Relaxed crystal structures

Tb3B2N4 (Immm), relaxed in r2SCAN:
{"group": "Immm", "cell": {"a": 3.379, "b": 6.1, "c": 10.525}, "sites": [["Tb", "2a", 0, 0, 0], ["Tb", "4j", 0.5, 0, 0.2986], ["B", "4h", 0, 0.1434, 0.5], ["N", "8l", 0, 0.2597, 0.3781]]}
